Relaxed structures from a DFT study of Mo((CH3)3CN)2(CH3)Cl adsorbed on Mo(110)

They can include metastable forms and reference structures, such as a clean host or a free molecule. Learned potentials proposed many of the starting structures, and made any amorphous part.

A slab (C9ClH21Mo101N2), relaxed in rev-vdW-DF2 with the first 50 atoms held:
134
Lattice="13.6343 0 0 -4.5448 12.8545 0 0 0 25" pbc="T T F"
Mo 0 0 6
Mo 2.727 0 6
Mo 5.454 0 6
Mo 8.181 0 6
Mo 10.907 0 6
Mo -0.909 2.571 6
Mo 1.818 2.571 6
Mo 4.545 2.571 6
Mo 7.272 2.571 6
Mo 9.998 2.571 6
Mo -1.818 5.142 6
Mo 0.909 5.142 6
Mo 3.636 5.142 6
Mo 6.363 5.142 6
Mo 9.089 5.142 6
Mo -2.727 7.713 6
Mo 0 7.713 6
Mo 2.727 7.713 6
Mo 5.454 7.713 6
Mo 8.181 7.713 6
Mo -3.636 10.284 6
Mo -0.909 10.284 6
Mo 1.818 10.284 6
Mo 4.545 10.284 6
Mo 7.272 10.284 6
Mo 0.909 1.286 8.226
Mo 3.636 1.286 8.226
Mo 6.363 1.286 8.226
Mo 9.089 1.286 8.226
Mo 11.816 1.286 8.226
Mo 0 3.856 8.226
Mo 2.727 3.856 8.226
Mo 5.454 3.856 8.226
Mo 8.181 3.856 8.226
Mo 10.907 3.856 8.226
Mo -0.909 6.427 8.226
Mo 1.818 6.427 8.226
Mo 4.545 6.427 8.226
Mo 7.272 6.427 8.226
Mo 9.999 6.427 8.226
Mo -1.818 8.998 8.226
Mo 0.909 8.998 8.226
Mo 3.636 8.998 8.226
Mo 6.363 8.998 8.226
Mo 9.089 8.998 8.226
Mo -2.727 11.569 8.226
Mo 0 11.569 8.226
Mo 2.727 11.569 8.226
Mo 5.454 11.569 8.226
Mo 8.181 11.569 8.226
Mo 2.724 0.002 10.449
Mo 5.432 -0.001 10.45
Mo 7.267 2.55 10.437
Mo -1.8 5.158 10.444
Mo -2.727 7.722 10.438
Mo -3.629 10.274 10.434
Mo 4.531 10.279 10.424
Mo 3.62 12.829 10.438
Mo 10.895 0.018 10.501
Mo 13.627 0.011 10.462
Mo 1.808 2.576 10.458
Mo 4.542 2.57 10.451
Mo 10.003 2.585 10.488
Mo 12.713 2.595 10.46
Mo 0.92 5.136 10.45
Mo 3.633 5.141 10.452
Mo 6.368 5.138 10.459
Mo 9.105 5.135 10.489
Mo 0.008 7.718 10.459
Mo 2.726 7.707 10.459
Mo 5.455 7.717 10.451
Mo 8.183 7.711 10.453
Mo -0.907 10.284 10.459
Mo 1.811 10.276 10.461
Mo 7.263 10.294 10.462
Mo -0.877 6.457 12.531
Mo 2.736 11.548 12.544
Mo 0.931 1.254 12.567
Mo 3.644 1.298 12.604
Mo 6.333 1.356 12.631
Mo 0.009 3.787 12.637
Mo 2.725 3.863 12.595
Mo 5.465 3.889 12.591
Mo 1.831 6.432 12.603
Mo 4.519 6.438 12.596
Mo 9.99 6.427 12.626
Mo 7.191 6.489 12.613
Mo -1.822 9.004 12.584
Mo 0.913 9.009 12.599
Mo 3.646 9.014 12.593
Mo 6.352 9.005 12.576
Mo 9.094 8.983 12.575
Mo 8.258 11.526 12.626
Mo -2.717 11.564 12.587
Mo -0.009 11.576 12.594
Mo 8.966 1.261 12.682
Mo 8.154 3.937 12.682
Mo 10.969 3.925 12.695
Mo 5.469 11.583 12.669
Mo 11.714 1.238 12.757
N 6.964 12.351 13.995
N 9.475 4.598 14.2
H 6.632 1.637 14.619
Mo 9.93 2.544 14.587
C 7.753 1.37 14.668
Cl 12.367 3.478 14.915
H 7.722 6.684 14.867
H 10.164 7.216 14.961
H 7.793 0.419 15.224
H 7.962 2.19 15.416
H 7.093 5.084 15.432
C 9.274 5.295 15.54
H 6.962 10.037 15.451
C 7.015 12.213 15.475
H 9.764 0.525 15.569
C 7.852 5.86 15.61
H 5.352 10.793 15.586
H 9.066 11.478 15.56
H 13.473 0.397 15.651
H 11.323 6.049 15.669
C 10.291 6.423 15.728
C 6.405 10.872 15.908
H 11.32 1.441 16.02
C 8.464 12.305 15.97
C 10.739 0.499 16.098
H 8.764 3.44 16.648
H 7.664 6.327 16.591
C 9.448 4.309 16.716
H 10.144 6.91 16.706
H 10.491 3.975 16.827
H 6.447 10.764 17.003
H 8.497 12.247 17.07
H 10.52 0.347 17.166
H 9.176 4.811 17.658

A slab (C9ClH21Mo101N2), relaxed in rev-vdW-DF2 with the first 50 atoms held:
134
Lattice="13.6343 0 0 -4.5448 12.8545 0 0 0 25" pbc="T T F"
Mo 0 0 6
Mo 2.727 0 6
Mo 5.454 0 6
Mo 8.181 0 6
Mo 10.907 0 6
Mo -0.909 2.571 6
Mo 1.818 2.571 6
Mo 4.545 2.571 6
Mo 7.272 2.571 6
Mo 9.998 2.571 6
Mo -1.818 5.142 6
Mo 0.909 5.142 6
Mo 3.636 5.142 6
Mo 6.363 5.142 6
Mo 9.089 5.142 6
Mo -2.727 7.713 6
Mo 0 7.713 6
Mo 2.727 7.713 6
Mo 5.454 7.713 6
Mo 8.181 7.713 6
Mo -3.636 10.284 6
Mo -0.909 10.284 6
Mo 1.818 10.284 6
Mo 4.545 10.284 6
Mo 7.272 10.284 6
Mo 0.909 1.286 8.226
Mo 3.636 1.286 8.226
Mo 6.363 1.286 8.226
Mo 9.089 1.286 8.226
Mo 11.816 1.286 8.226
Mo 0 3.856 8.226
Mo 2.727 3.856 8.226
Mo 5.454 3.856 8.226
Mo 8.181 3.856 8.226
Mo 10.907 3.856 8.226
Mo -0.909 6.427 8.226
Mo 1.818 6.427 8.226
Mo 4.545 6.427 8.226
Mo 7.272 6.427 8.226
Mo 9.999 6.427 8.226
Mo -1.818 8.998 8.226
Mo 0.909 8.998 8.226
Mo 3.636 8.998 8.226
Mo 6.363 8.998 8.226
Mo 9.089 8.998 8.226
Mo -2.727 11.569 8.226
Mo 0 11.569 8.226
Mo 2.727 11.569 8.226
Mo 5.454 11.569 8.226
Mo 8.181 11.569 8.226
Mo 2.724 0 10.447
Mo -0.905 2.598 10.431
Mo -1.817 5.142 10.45
Mo 3.634 5.137 10.447
Mo 6.355 5.138 10.447
Mo 9.083 5.14 10.446
Mo -2.725 7.716 10.45
Mo -0.003 7.722 10.449
Mo 8.183 7.71 10.437
Mo -3.623 10.279 10.444
Mo -0.912 10.288 10.441
Mo 7.281 10.307 10.445
Mo -0.003 0.014 10.47
Mo 5.454 0.002 10.451
Mo 10.909 0.009 10.47
Mo 1.82 2.573 10.461
Mo 4.55 2.576 10.451
Mo 7.272 2.571 10.452
Mo 10.001 2.568 10.462
Mo 0.906 5.147 10.461
Mo 2.728 7.693 10.474
Mo 5.428 7.714 10.482
Mo 1.827 10.283 10.466
Mo 4.54 10.266 10.472
Mo 3.643 12.851 10.47
Mo 0.924 1.303 12.581
Mo 3.643 1.285 12.597
Mo 6.343 1.296 12.602
Mo 9.007 1.339 12.602
Mo 11.77 1.266 12.639
Mo -0.028 3.814 12.582
Mo 2.74 3.849 12.567
Mo 10.911 3.824 12.602
Mo 5.452 3.881 12.59
Mo 8.177 3.873 12.599
Mo -0.926 6.415 12.586
Mo 1.769 6.408 12.578
Mo 7.344 6.429 12.615
Mo 10.047 6.385 12.578
Mo -1.84 8.991 12.606
Mo 0.836 9.019 12.554
Mo 6.465 9.025 12.635
Mo 9.139 8.97 12.629
Mo -2.726 11.574 12.598
Mo -0.036 11.588 12.588
Mo 2.669 11.62 12.641
Mo 8.248 11.566 12.617
Mo 4.591 6.471 12.686
Mo 5.456 11.56 12.699
Mo 3.571 9.009 12.754
N 6.918 12.521 13.959
N 4.205 7.598 14.407
C 7.431 8.084 14.487
H 7.5 6.946 14.625
Mo 5.283 9.328 14.706
H 1.949 5.973 14.801
H 8.453 8.464 14.781
Cl 3.048 10.497 14.89
H 4.218 4.981 15.182
H 1.587 7.683 15.319
C 6.924 12.646 15.438
H 9.393 0.463 15.495
H 13.084 1.249 15.493
H 10.593 1.786 15.513
H 6.866 8.275 15.472
C 2.144 6.769 15.567
H 7.32 10.52 15.604
H 9.088 12.415 15.632
C 3.644 7.031 15.686
C 12.842 0.267 15.932
C 10.378 0.774 15.889
H 5.546 11.059 15.86
C 4.376 5.713 15.992
C 6.636 11.264 16.047
H 5.46 5.877 16.091
H 1.732 6.35 16.5
H 3.997 5.276 16.93
C 3.889 7.978 16.881
H 4.958 8.285 16.94
H 3.252 8.871 16.857
H 12.847 0.363 17.029
H 10.314 0.816 16.988
H 6.753 11.246 17.14
H 3.688 7.445 17.823

A slab (C9ClH21Mo101N2), relaxed in rev-vdW-DF2 with the first 50 atoms held:
134
Lattice="13.6343 0 0 -4.5448 12.8545 0 0 0 25" pbc="T T F"
Mo 0 0 6
Mo 2.727 0 6
Mo 5.454 0 6
Mo 8.181 0 6
Mo 10.907 0 6
Mo -0.909 2.571 6
Mo 1.818 2.571 6
Mo 4.545 2.571 6
Mo 7.272 2.571 6
Mo 9.998 2.571 6
Mo -1.818 5.142 6
Mo 0.909 5.142 6
Mo 3.636 5.142 6
Mo 6.363 5.142 6
Mo 9.089 5.142 6
Mo -2.727 7.713 6
Mo 0 7.713 6
Mo 2.727 7.713 6
Mo 5.454 7.713 6
Mo 8.181 7.713 6
Mo -3.636 10.284 6
Mo -0.909 10.284 6
Mo 1.818 10.284 6
Mo 4.545 10.284 6
Mo 7.272 10.284 6
Mo 0.909 1.286 8.226
Mo 3.636 1.286 8.226
Mo 6.363 1.286 8.226
Mo 9.089 1.286 8.226
Mo 11.816 1.286 8.226
Mo 0 3.856 8.226
Mo 2.727 3.856 8.226
Mo 5.454 3.856 8.226
Mo 8.181 3.856 8.226
Mo 10.907 3.856 8.226
Mo -0.909 6.427 8.226
Mo 1.818 6.427 8.226
Mo 4.545 6.427 8.226
Mo 7.272 6.427 8.226
Mo 9.999 6.427 8.226
Mo -1.818 8.998 8.226
Mo 0.909 8.998 8.226
Mo 3.636 8.998 8.226
Mo 6.363 8.998 8.226
Mo 9.089 8.998 8.226
Mo -2.727 11.569 8.226
Mo 0 11.569 8.226
Mo 2.727 11.569 8.226
Mo 5.454 11.569 8.226
Mo 8.181 11.569 8.226
Mo 0.006 -0.001 10.444
Mo 2.716 0.005 10.434
Mo 10.913 0.015 10.444
Mo 4.548 2.567 10.449
Mo 9.993 2.582 10.442
Mo 6.365 5.141 10.448
Mo -0.002 7.698 10.423
Mo 2.706 7.691 10.432
Mo 5.445 7.695 10.431
Mo -0.907 2.577 10.458
Mo 1.816 2.573 10.457
Mo 7.277 2.564 10.456
Mo 0.904 5.133 10.459
Mo 3.644 5.123 10.456
Mo 9.093 5.14 10.452
Mo 11.812 5.14 10.458
Mo -2.721 7.716 10.452
Mo 8.18 7.72 10.457
Mo -3.635 10.285 10.452
Mo -0.897 10.28 10.463
Mo 1.828 10.273 10.495
Mo 4.55 10.291 10.511
Mo 7.259 10.292 10.494
Mo 0.923 12.848 10.469
Mo 3.658 12.848 10.465
Mo 11.833 1.325 12.536
Mo 1.791 6.434 12.54
Mo 0.915 1.28 12.588
Mo 3.617 1.296 12.591
Mo 6.299 1.317 12.565
Mo 9.045 1.284 12.608
Mo 2.729 3.844 12.599
Mo 0.007 3.865 12.596
Mo 5.464 3.865 12.603
Mo 8.19 3.858 12.59
Mo 10.91 3.873 12.6
Mo -0.895 6.444 12.596
Mo 4.616 6.385 12.612
Mo 7.308 6.446 12.582
Mo 10.023 6.409 12.598
Mo 9.174 8.95 12.612
Mo -1.81 8.993 12.577
Mo -2.739 11.569 12.579
Mo -0.064 11.635 12.628
Mo 8.197 11.567 12.619
Mo 3.658 8.888 12.654
Mo 0.926 9.033 12.665
Mo 6.444 8.996 12.69
Mo 5.504 11.646 12.7
Mo 2.729 11.471 12.816
N 1.129 10.681 14.006
N 6.565 10.455 14.224
H 3.716 7.234 14.315
Mo 4.508 10.156 14.593
Cl 4.233 12.758 14.803
H 5.447 7.449 14.921
C 4.45 7.927 14.889
H 9.142 9.616 14.905
H 8.712 12.095 15.012
H -1.102 9.973 15.409
H 7.909 8.439 15.498
H 0.085 8.647 15.548
H 2.638 9.318 15.467
C 0.966 10.651 15.484
C 7.272 10.536 15.565
H -0.343 12.389 15.614
C 8.338 9.439 15.656
H 7.17 12.716 15.668
H 1.391 12.783 15.71
C 7.913 11.91 15.76
H 3.98 7.786 15.886
C -0.15 9.672 15.879
C 0.627 12.051 16.013
C 2.286 10.161 16.104
H 3.005 11 16.178
H 5.702 9.361 16.59
H 8.837 9.462 16.639
C 6.259 10.312 16.709
H 5.567 11.164 16.819
H 8.389 11.976 16.753
H -0.288 9.667 16.972
H 2.171 9.756 17.121
H 0.566 12.04 17.114
H 6.791 10.218 17.668

A slab (C9ClH21Mo101N2), relaxed in rev-vdW-DF2 with the first 50 atoms held:
134
Lattice="13.6343 0 0 -4.5448 12.8545 0 0 0 25" pbc="T T F"
Mo 0 0 6
Mo 2.727 0 6
Mo 5.454 0 6
Mo 8.181 0 6
Mo 10.907 0 6
Mo -0.909 2.571 6
Mo 1.818 2.571 6
Mo 4.545 2.571 6
Mo 7.272 2.571 6
Mo 9.998 2.571 6
Mo -1.818 5.142 6
Mo 0.909 5.142 6
Mo 3.636 5.142 6
Mo 6.363 5.142 6
Mo 9.089 5.142 6
Mo -2.727 7.713 6
Mo 0 7.713 6
Mo 2.727 7.713 6
Mo 5.454 7.713 6
Mo 8.181 7.713 6
Mo -3.636 10.284 6
Mo -0.909 10.284 6
Mo 1.818 10.284 6
Mo 4.545 10.284 6
Mo 7.272 10.284 6
Mo 0.909 1.286 8.226
Mo 3.636 1.286 8.226
Mo 6.363 1.286 8.226
Mo 9.089 1.286 8.226
Mo 11.816 1.286 8.226
Mo 0 3.856 8.226
Mo 2.727 3.856 8.226
Mo 5.454 3.856 8.226
Mo 8.181 3.856 8.226
Mo 10.907 3.856 8.226
Mo -0.909 6.427 8.226
Mo 1.818 6.427 8.226
Mo 4.545 6.427 8.226
Mo 7.272 6.427 8.226
Mo 9.999 6.427 8.226
Mo -1.818 8.998 8.226
Mo 0.909 8.998 8.226
Mo 3.636 8.998 8.226
Mo 6.363 8.998 8.226
Mo 9.089 8.998 8.226
Mo -2.727 11.569 8.226
Mo 0 11.569 8.226
Mo 2.727 11.569 8.226
Mo 5.454 11.569 8.226
Mo 8.181 11.569 8.226
Mo 4.541 2.568 10.448
Mo 9.071 5.136 10.442
Mo 5.457 7.708 10.449
Mo 10.901 7.678 10.442
Mo 4.551 10.28 10.442
Mo 7.272 10.279 10.447
Mo 9.994 10.29 10.435
Mo 0.012 0.004 10.452
Mo 2.739 0.002 10.46
Mo 5.455 0.011 10.454
Mo 8.192 0.009 10.461
Mo 10.915 0.005 10.454
Mo -0.899 2.568 10.45
Mo 1.817 2.578 10.455
Mo 7.267 2.574 10.461
Mo 9.996 2.567 10.467
Mo 6.36 5.143 10.455
Mo 11.81 5.123 10.453
Mo 0.888 5.162 10.497
Mo 3.622 5.154 10.462
Mo 0.004 7.701 10.474
Mo 2.725 7.711 10.457
Mo 8.18 7.711 10.459
Mo -0.886 10.29 10.463
Mo 1.826 10.311 10.453
Mo 10.906 3.836 12.544
Mo 0.923 1.264 12.591
Mo 3.642 1.257 12.602
Mo 6.339 1.294 12.576
Mo 9.085 1.301 12.592
Mo 11.814 1.274 12.592
Mo 0.007 3.815 12.626
Mo 8.156 3.844 12.589
Mo 2.748 3.864 12.562
Mo 5.449 3.861 12.593
Mo 4.547 6.431 12.593
Mo 7.274 6.419 12.597
Mo 9.968 6.445 12.601
Mo -1.898 9.018 12.55
Mo 3.701 8.971 12.571
Mo 6.381 9.004 12.603
Mo 9.046 9.041 12.62
Mo 1.008 9.053 12.642
Mo -2.777 11.564 12.636
Mo 2.784 11.58 12.583
Mo 5.476 11.573 12.586
Mo 8.147 11.599 12.585
Mo -0.032 11.515 12.703
Mo -0.871 6.438 12.751
Mo 1.815 6.444 12.771
N 0.377 10.221 14.406
N 0.528 6.639 14.474
C -2.78 9.844 14.473
H 0.877 3.827 14.645
Mo -0.575 8.401 14.598
H -2.839 10.964 14.683
H 2.39 12.17 14.671
H 9.86 9.442 14.81
Cl 11.101 6.551 14.869
H 3.091 10.495 14.997
H 2.829 5.276 15.122
H -0.823 4.327 15.161
C 0.246 4.332 15.429
H -2.136 9.565 15.387
C 2.429 11.295 15.377
H 0.075 12.733 15.416
C 1.018 10.777 15.644
C 0.763 5.755 15.682
C 2.27 5.705 15.976
H 2.671 6.714 16.155
C 0.143 11.928 16.167
H 0.374 3.69 16.315
H 2.898 11.711 16.283
H 1.723 8.846 16.365
H -0.878 11.578 16.381
C 1.096 9.682 16.71
H 2.475 5.08 16.86
H -1.028 6.309 16.851
C 0.063 6.272 16.955
H 0.08 9.314 16.959
H 0.571 12.348 17.09
H 0.439 7.259 17.246
H 1.522 10.067 17.65
H 0.288 5.587 17.788
